Relaxed crystal structures

BeTe (P42/mnm), relaxed in r2SCAN+rVV10:
{"group": "P4_2/mnm", "cell": {"a": 6.851, "c": 4.004}, "sites": [["Be", "4g", 0.3309, 0.6691, 0], ["Te", "4f", 0.3093, 0.3093, 0]]}

BeTe (Pnnm), relaxed in r2SCAN+rVV10:
{"group": "Pnnm", "cell": {"a": 6.895, "b": 6.793, "c": 4.004}, "sites": [["Be", "4g", 0.3225, 0.6603, 0], ["Te", "4g", 0.3211, 0.2973, 0]]}

MgBe3Te4 (P-43m), relaxed in r2SCAN+rVV10:
{"group": "P-43m", "cell": {"a": 5.853}, "sites": [["Mg", "1a", 0, 0, 0], ["Be", "3c", 0, 0.5, 0.5], ["Te", "4e", 0.2656, 0.2656, 0.2656]]}
